Relaxed structures: amorphous Ta74Si14La12 oxide

A learned potential made each cell by melting and quenching, and DFT then relaxed it at 0 K.

A cell of the glass, with its volume free (La4O69Si4Ta22), relaxed in r2SCAN+rVV10:
99
Lattice="11.0453 0 0 0 11.0453 0 0 0 11.0453" pbc="T T T"
O 10.868 2.261 0.002
Ta 2.264 9.917 0.046
O 6.378 3.366 0.072
Si 6.741 1.731 0.217
O 8.095 6.03 0.542
Ta 1.666 2.688 0.617
O 5.263 1.245 0.726
La 9.807 8.521 0.776
O 7.178 9.523 0.951
O 1.11 4.391 1.141
O 9.556 11.032 1.106
O 2.567 8.478 1.287
Ta 9.55 1.718 1.432
O 3.14 10.851 1.58
O 7.492 1.631 1.727
O 8.737 3.884 1.774
O 3.047 2.508 1.926
O 3.122 6.059 1.984
Ta 4.278 1.053 2.298
O 0.395 1.969 2.347
O 10.514 6.136 2.313
O 5.358 8.011 2.433
Ta 8.655 5.788 2.503
Ta 1.411 5.59 2.612
O 8.019 7.6 2.647
O 10.708 9.186 2.683
Ta 3.489 7.803 2.827
Ta 6.813 9.172 2.842
O 5.689 10.729 3.096
O 6.975 4.882 3.19
O 9.157 1.925 3.413
O 5.617 2.486 3.443
Ta 7.405 3.001 3.356
O 1.717 7.276 3.732
O 1.866 4.55 4.014
O 3.706 0.772 4.131
Si 10.137 9.628 4.08
O 8.451 9.808 4.115
O 3.566 9.192 4.201
Ta 0.087 1.791 4.268
O 8.94 5.892 4.457
O 4.034 6.559 4.499
O 10.809 11.021 4.597
O 6.181 8.899 4.799
O 1.705 1.957 5.013
Ta 4.714 10.474 5.083
La 3.643 3.107 5.227
O 7.876 3.338 5.208
O 10.465 8.441 5.164
La 6.292 6.327 5.304
O 10.435 3.15 5.425
Ta 2.386 6.632 5.587
O 6.543 0.149 5.769
O 0.548 6.106 5.763
Ta 9.839 6.792 5.888
Ta 7.716 9.67 6.178
O 4.463 1.143 6.338
Si 9.122 3.545 6.27
O 8.062 7.754 6.265
O 5.789 4.431 6.543
O 3.05 5.196 6.641
O 9.319 10.292 6.68
O 9.307 5.058 6.932
O 2.539 7.958 6.863
O 4.509 9.783 6.947
O 5.375 7.208 7.237
O 8.998 2.564 7.557
O 2.954 2.928 7.578
O 1.742 0.035 7.701
Ta 5.635 0.664 7.733
O 10.244 7.331 7.769
O 6.364 2.372 8.04
O 6.932 10.167 7.989
Si 6.06 3.991 8.062
Ta 4.169 8.161 8.193
La 11.004 9.622 8.191
O 1.058 5.108 8.528
Ta 2.387 1.429 8.647
O 0.596 2.294 8.558
Ta 2.995 4.709 8.586
O 7.238 4.758 8.933
Ta 10.496 5.82 8.94
O 4.245 0.778 8.963
O 4.779 4.268 8.995
O 3.36 6.552 8.977
O 9.792 0.296 9.152
Ta 9.921 2.083 9.169
O 5.548 8.601 9.597
O 3.043 9.311 9.559
O 8.637 8.837 9.711
O 9.645 4.27 9.765
Ta 7.036 9.644 10.024
O 6.866 0.536 10.091
O 2.497 3.419 10.109
O 10.808 6.805 10.395
O 2.053 0.884 10.568
O 0.511 9.596 10.63
O 8.456 2.312 10.697
Ta 7.911 4.382 10.679

A cell of the glass, with its volume free (La3O70Si4Ta23), relaxed in r2SCAN+rVV10:
100
Lattice="11.1221 0 0 0 11.1221 0 0 0 11.1221" pbc="T T T"
O 1.49 8.436 0.05
O 1.103 5.164 0.207
O 2.209 0.026 0.257
O 5.447 9.094 0.311
O 9.784 4.471 0.416
Ta 6.105 1.655 0.463
Ta 7.247 9.264 0.76
O 4.461 0.938 1.011
Ta 4.701 7.341 1.066
O 2.172 2.812 1.202
Ta 8.295 3.698 1.151
O 6.751 7.361 1.275
O 2.909 6.466 1.45
O 7.17 11.077 1.451
Ta 0.251 2.157 1.658
O 3.422 8.762 1.733
O 9.367 2.141 1.76
Ta 1.823 4.884 2.005
Ta 1.627 8.005 2.045
O 6.895 2.356 2.138
O 11.1 9.04 2.057
O 7.66 5.051 2.226
O 8.512 8.557 2.265
La 2.973 11.093 2.628
O 0.709 0.792 2.685
O 5.261 6.284 2.735
O 0.343 3.795 2.772
O 0.847 6.394 2.768
Si 9.813 9.306 2.981
Ta 7.315 6.762 3.064
Ta 8.084 1.116 3.224
O 9.367 10.841 3.182
O 3.15 4.739 3.352
O 9.086 6.359 3.846
O 1.888 8.95 3.768
O 3.349 1.704 3.917
O 6.617 8.409 3.996
O 4.287 9.924 4.213
O 6.712 0.302 4.274
O 8.815 2.309 4.355
Ta 4.579 5.489 4.501
O 10.045 8.701 4.483
O 6.579 5.813 4.67
O 3.646 7.074 4.851
Ta 6.014 9.825 5.019
O 4.682 3.677 5.118
La 10.388 4.075 5.054
Si 9.682 7.25 5.074
Ta 2.917 8.808 5.401
Ta 3.501 2.267 5.656
O 10.727 6.413 5.908
O 1.567 2.204 5.962
O 8.347 7.359 6.039
O 8.335 4.606 6.34
O 1.268 4.668 6.373
O 7.42 9.707 6.378
O 4.529 0.897 6.453
O 5.021 5.71 6.55
O 1.661 7.898 6.451
O 4.787 9.085 6.462
O 2.615 10.339 6.523
Ta 6.876 5.862 6.758
O 10.239 3.184 7.188
Si 7.96 8.463 7.233
O 3.244 3.277 7.425
Ta 1.173 6.316 7.412
Ta 1.295 3.085 7.718
Ta 4.144 10.546 7.738
O 7.271 2.118 7.852
O 6.855 7.464 7.88
Ta 8.576 3.593 8.087
O 9.304 8.642 8.073
O 6.758 4.695 8.247
O 2.801 6.181 8.193
O 5.99 10.831 8.205
O 0.539 1.371 8.315
O 8.783 0.094 8.469
Si 7.261 0.666 8.566
O 0.581 4.708 8.713
La 4.43 4.75 8.922
O 0.145 7.146 8.918
O 3.479 9.098 8.947
O 0.534 9.896 9.022
O 9.176 5.073 9.133
O 3.224 0.468 9.178
Ta 10.308 0.834 9.489
O 9.288 2.415 9.552
O 2.194 2.987 9.576
Ta 10.077 8.726 9.815
Ta 2.106 9.788 10.023
O 6.935 0.776 10.18
Ta 10.733 5.591 10.183
O 8.117 8.913 10.32
O 4.691 2.656 10.468
Ta 2.988 1.796 10.725
O 4.72 6.354 10.688
O 10.05 10.419 10.745
O 0.195 1.631 10.98
O 7.046 3.368 10.958
O 10.032 7.229 11.001

A cell of the glass, with its volume free (La4O69Si4Ta22), relaxed in r2SCAN+rVV10:
99
Lattice="11.2225 0 0 0 11.2225 0 0 0 11.2225" pbc="T T T"
O 0.592 8.437 0.053
O 2.992 4.502 0.216
Ta 6.228 3.366 0.298
O 5.688 5.25 0.353
La 8.972 1.293 0.534
Ta 1.616 3.33 0.507
O 8.137 3.677 0.554
O 8.272 6.537 0.69
O 4.671 10.224 0.711
O 6.623 8.469 0.772
O 2.229 10.962 0.939
O 0.056 4.221 1.033
Ta 9.526 5.059 1.127
O 2.289 6.807 1.116
O 9.386 9.207 1.07
O 11.218 1.523 1.308
Ta 3.999 5.94 1.26
O 5.425 2.81 1.731
Ta 8.1 8.074 1.835
O 2.45 2.315 1.863
Ta 1.293 0.707 2.244
Ta 5.236 9.289 2.214
O 10.319 6.505 2.287
O 4.634 7.576 2.288
O 8.623 0.745 2.771
O 9.109 4.215 2.806
O 4.087 5.028 2.829
O 6.986 9.564 2.969
O 0.55 10.382 3.19
O 7.605 6.976 3.318
O 1.271 5.256 3.484
O 4.096 10.157 3.51
Si 0.05 6.248 3.608
O 6.137 0.715 3.913
O 1.392 1.585 3.976
Ta 7.848 11.189 4.209
La 2.9 3.773 4.29
O 0.289 7.73 4.333
O 9.201 9.678 4.259
O 10.258 2.516 4.418
Ta 9.214 4.096 4.737
Ta 11.01 9.55 4.693
O 10.32 5.566 4.815
Si 7.223 6.446 4.782
O 7.445 4.841 4.878
Ta 4.65 0.069 4.965
O 3.807 1.649 5.027
Si 0.249 1.738 5.105
O 5.688 6.831 5.18
O 11.028 0.236 5.561
O 8.296 1.108 5.675
O 8.206 7.176 5.827
O 6.336 10.277 5.847
O 4.701 4.264 5.966
O 2.744 6.01 5.99
O 0.968 2.624 6.243
O 1.091 9.527 6.216
Ta 4.507 6.174 6.517
O 3.913 10.346 6.481
O 9.324 3.676 6.673
O 9.891 9.129 6.768
La 1.158 7.307 7.107
O 6.868 3.087 7.189
Ta 5.399 9.461 7.337
O 4.266 7.892 7.409
Ta 8.444 1.911 7.475
Ta 8.808 7.738 7.531
O 10.298 6.467 7.631
Ta 0.163 10.731 7.552
Ta 5.119 3.448 7.676
O 10.013 0.789 7.83
O 4.863 1.519 7.753
O 6.909 8.303 7.85
O 1.492 0.718 8.032
O 3.068 3.47 7.981
Ta 1.442 2.71 8.165
O 5.164 5.427 8.179
O 0.263 4.164 8.324
O 7.337 0.773 8.468
O 8.055 5.917 8.451
Ta 9.608 4.739 8.615
O 0.255 9.369 8.844
O 5.41 10.279 9.023
O 8.921 2.999 9.09
O 1.843 6.771 9.195
Ta 5.613 0.971 9.425
O 8.994 8.337 9.471
O 5.444 3.084 9.666
La 6.446 6.962 9.982
O 1.352 2.447 10.12
O 2.863 9.527 10.111
O 3.876 0.831 10.323
O 9.901 5.222 10.386
Ta 10.309 9.241 10.518
O 10.127 11.056 10.462
Ta 2.326 7.745 10.649
O 4.221 7.234 10.77
O 6.714 1.394 10.997
Si 3.385 10.719 11.054

A cell of the glass, with its volume free (La4O71Si5Ta22), relaxed in r2SCAN+rVV10:
102
Lattice="11.3149 0 0 0 11.3149 0 0 0 11.3149" pbc="T T T"
La 7.488 6.661 0.083
Ta 3.846 6.594 0.265
O 2.496 10.013 0.304
Ta 0.304 6.018 0.487
O 1.925 7.132 0.504
O 9.954 5.219 0.706
O 1.447 4.562 0.963
O 11.287 2.442 1.235
Ta 4.36 9.992 1.191
O 7.152 1.42 1.41
O 4.653 5.421 1.418
O 3.928 8.208 1.483
O 9.492 10.135 1.643
O 7.264 4.994 1.681
Si 1.114 3.331 1.973
O 11.036 7.188 2.018
O 6.045 9.717 2.096
La 9.067 3.588 2.157
La 1.255 9.132 2.223
O 2.377 2.419 2.403
O 8.301 7.807 2.377
O 3.301 10.894 2.516
O 0.327 0.02 2.848
O 0.247 4.025 3.142
Ta 5.956 5.21 3.061
O 9.045 1.328 3.153
O 5.901 7.094 3.161
Ta 9.966 10.94 3.371
Ta 7.026 1.085 3.453
O 6.902 3.122 3.455
Ta 9.791 7.319 3.536
Ta 6.928 8.72 3.466
O 5.112 0.995 3.567
Ta 3.188 1.205 3.648
O 9.603 5.429 3.636
O 7.744 10.54 3.838
O 4.356 4.632 3.911
O 1.992 7.694 3.865
O 10.562 9.057 3.863
O 7.002 5.218 4.694
O 2.088 0.315 4.847
O 8.186 7.842 4.867
O 5.594 9.04 4.922
Ta 10.946 4.479 4.954
O 11.128 6.573 5.045
O 3.309 2.522 5.053
O 0.343 2.651 5.194
O 9.241 3.608 5.164
O 7.224 1.554 5.288
O 1.772 4.999 5.269
O 10.287 0.089 5.351
Ta 7.317 3.487 5.497
Ta 1.791 6.953 5.49
Ta 3.724 4.23 5.687
O 3.768 6.395 5.813
Ta 0.57 0.999 5.992
O 5.474 3.711 6.203
Ta 4.8 8.008 6.246
O 2.797 8.594 6.26
O 9.401 9.295 6.557
O 6.321 7.078 6.766
Ta 8.122 7.969 6.933
O 1.144 10.551 6.938
O 11.002 4.609 7.008
O 1.775 1.987 7.318
O 0.883 7.204 7.306
O 7.836 3.565 7.412
O 10.701 1.172 7.55
Ta 9.502 11.02 7.452
O 3.22 4.438 7.597
O 7.862 0.427 7.737
O 4.634 9.227 7.7
Ta 2.629 9.868 7.797
O 9.207 6.721 7.852
Ta 10.971 6.089 8.076
O 7.355 8.968 8.243
O 3.567 0.196 8.271
La 6.053 10.803 8.918
Ta 2.092 1.488 9.009
Ta 7.092 3.589 9.097
Si 3.742 4.277 9.104
O 5.384 4.29 9.09
O 9.914 10.27 9.1
O 2.256 8.694 9.264
O 1.466 10.984 9.455
O 3.329 2.77 9.648
O 0.14 5.92 9.87
O 0.567 2.201 10.003
O 8.029 4.805 10
O 6.894 1.94 10.081
O 3.267 5.418 10.117
Si 1.531 9.643 10.401
O 5.316 7.316 10.717
O 9 8.191 10.839
O 8.007 11.026 10.789
O 0.189 8.991 11.015
Ta 9.671 9.895 11.037
O 5.05 10.73 10.97
Si 10.871 1.684 11.166
O 9.242 2.093 11.151
O 10.959 0.125 11.307
Si 7.808 1.236 11.271

A cell of the glass, with its volume free (La3O70Si4Ta23), relaxed in r2SCAN+rVV10:
100
Lattice="11.3261 0 0 0 11.3261 0 0 0 11.3261" pbc="T T T"
O 8.574 10.276 0.229
O 7.402 4.41 0.276
Ta 7.587 6.341 0.288
Ta 3.599 6.461 0.318
O 9.818 1.285 0.427
Ta 8.7 2.85 0.425
O 4.743 2.557 0.491
O 1.855 5.482 0.642
O 11.184 10.346 0.627
Ta 11.253 5.742 0.8
O 0.164 7.589 0.809
Si 9.791 11.084 0.952
O 5.22 6.031 1.098
Ta 1.278 9.153 1.142
O 5.22 0.015 1.167
O 2.821 7.937 1.237
O 9.997 4.13 1.287
O 2.503 10.678 1.663
O 7.672 2.391 1.862
O 1.697 2.767 1.894
La 5.914 3.87 2.121
O 7.698 6.597 2.158
Ta 4.065 10.878 2.581
O 9.613 11.115 2.586
O 0.092 5.554 2.715
O 4.711 9.063 2.949
O 4.176 1.496 3.016
O 0.719 9.117 2.993
O 10.111 2.361 3.108
Ta 2.802 2.712 3.345
O 3.832 4.229 3.378
Ta 10.279 4.21 3.452
Si 9.525 0.975 3.687
O 9.684 7.814 3.78
O 8.744 5.053 3.988
Ta 8.011 6.967 4.08
O 8.041 1.121 4.27
O 6.024 6.371 4.312
O 7.056 8.636 4.289
O 6.453 3.427 4.427
Ta 5.217 8.169 4.499
O 3.523 10.857 4.483
Ta 11.152 8.73 4.603
O 10.455 0.724 4.978
O 1.941 2.355 4.982
O 11.119 3.964 5.13
O 3.601 7.101 5.088
O 5.872 0.15 5.387
Ta 6.725 1.854 5.402
O 0.673 7.29 5.38
O 2.396 4.812 5.595
O 1.02 10.116 5.556
La 4.861 4.753 5.681
O 9.91 9.603 5.846
Si 4.441 10.824 5.82
O 8.226 6.874 6.045
O 4.859 9.242 6.034
O 4.934 2.41 6.18
Ta 2.26 6.657 6.349
Ta 1.212 3.471 6.39
Ta 11.043 11.041 6.463
O 7.668 2.24 6.973
O 3.833 0.248 7.126
O 0.735 1.421 7.079
O 0.855 5.464 7.338
O 5.919 6.321 7.258
O 2.116 8.213 7.563
O 3.506 6.004 7.651
O 2.597 3.066 7.757
Ta 4.2 1.99 7.941
O 11.059 3.467 7.908
Ta 7.641 6.779 7.851
O 9.842 1.09 8.023
O 0.012 10.166 8.248
O 5.041 3.875 8.271
O 9.053 5.547 8.281
Si 11.19 1.888 8.437
O 7.776 8.45 8.635
Ta 10.85 5.316 8.704
O 5.94 1.486 8.764
Ta 7.983 1.57 8.792
Ta 0.964 8.739 8.909
O 8.053 11.037 8.949
Ta 4.846 5.624 8.989
O 11.215 7.204 9.087
O 6.705 6.028 9.601
O 8.947 2.945 9.711
O 3.691 1.374 9.777
O 0.619 1.816 9.809
O 4.135 7.229 10.033
Ta 7.39 9.677 10.176
O 5.75 10.476 10.205
O 0.114 4.699 10.358
O 3.783 4.798 10.393
O 1.766 9.196 10.486
Ta 5.36 1.08 10.839
O 7.229 1.59 10.773
La 2.213 3.006 10.924
O 6.991 8.092 11.175
O 9.408 6.32 11.251

A cell of the glass, with its volume free (La4O69Si4Ta22), relaxed in r2SCAN+rVV10:
99
Lattice="11.098 0 0 0 11.098 0 0 0 11.098" pbc="T T T"
O 1.313 0.431 0.002
O 11.094 7.223 0.121
Si 7.203 7.457 0.081
O 8.111 6.117 0.298
Ta 4.873 0.893 0.417
Ta 0.269 1.928 0.38
O 10.088 4.547 0.541
O 1.768 5.581 0.476
O 1.733 3.132 0.623
O 9.53 1.533 0.704
Ta 3.336 4.121 0.673
Ta 9.85 8.896 0.723
O 2.229 9.154 0.993
O 8.46 10.192 1.051
Ta 2.87 7.428 1.313
O 4.303 2.654 1.515
Ta 7.996 4.394 1.518
O 6.82 8.115 1.509
Ta 7.912 0.838 1.565
Ta 10.873 5.933 1.741
O 10.96 9.926 1.831
O 3.526 0.291 1.886
O 3.813 5.463 1.908
Ta 1.633 10.741 1.914
O 6.318 5.002 2.062
O 9.774 7.548 2.138
O 5.926 0.688 2.151
O 7.759 2.713 2.222
O 0.708 1.353 2.286
O 4.355 8.096 2.269
O 1.453 7.048 2.555
O 9.186 5.266 2.767
Si 5.875 8.362 2.822
O 0.662 4.831 3.064
O 8.546 0.465 3.296
Ta 4.382 1.549 3.322
Ta 5.151 5.391 3.584
O 1.7 9.857 3.665
O 6.173 7.025 3.759
O 6.165 9.577 3.77
O 4.676 3.416 3.867
O 2.772 1.441 4.133
O 3.496 5.912 4.301
La 0.632 2.55 4.439
Ta 1.575 6.068 4.547
O 9.372 9.298 4.491
La 8.606 6.918 4.573
O 0.006 7.391 4.668
Ta 0.249 9.343 4.737
Si 9.067 10.953 4.692
O 9.476 2.799 4.822
O 10.698 0.162 4.857
O 5.499 1.252 4.873
O 6.291 4.837 5.034
O 1.299 4.58 5.506
Ta 5.737 3.054 5.64
O 8.121 0.096 5.926
O 3.743 9.617 5.949
O 2.19 7.217 5.993
O 9.22 5.266 6.105
La 6.1 10.113 6.128
O 7.536 7.906 6.42
Ta 9.173 3.504 6.493
O 0.88 9.425 6.484
O 7.313 2.816 6.667
O 10.957 2.783 7.005
O 4.63 3.207 7.003
Ta 2.799 8.6 7.072
O 4.888 0.602 7.778
O 9.714 8.999 7.827
O 4.241 7.732 7.954
O 11.004 0.427 8.146
O 2.119 1.788 8.148
Si 0.507 1.942 8.227
Ta 8.033 8.218 8.189
O 5.792 5.274 8.268
O 6.788 9.501 8.392
O 2.319 10.142 8.418
O 8.786 3.651 8.518
Ta 0.223 9.712 8.515
O 1.191 7.931 8.639
O 2.702 5.552 8.755
O 8.342 6.348 8.783
Ta 3.47 0.578 8.857
La 6.224 3.077 8.996
O 10.945 5.336 9.219
Ta 4.582 6.28 9.168
O 0.047 2.513 9.665
Ta 1.335 6.359 9.723
Ta 9.112 4.99 9.788
O 4.107 2.039 10.102
O 5.91 7.193 10.265
O 10.745 9.644 10.265
O 4.482 4.621 10.41
O 8.33 8.38 10.422
O 4.234 10.646 10.391
O 3.205 7.261 10.547
O 7.722 3.825 10.745
O 6.66 1.177 10.949
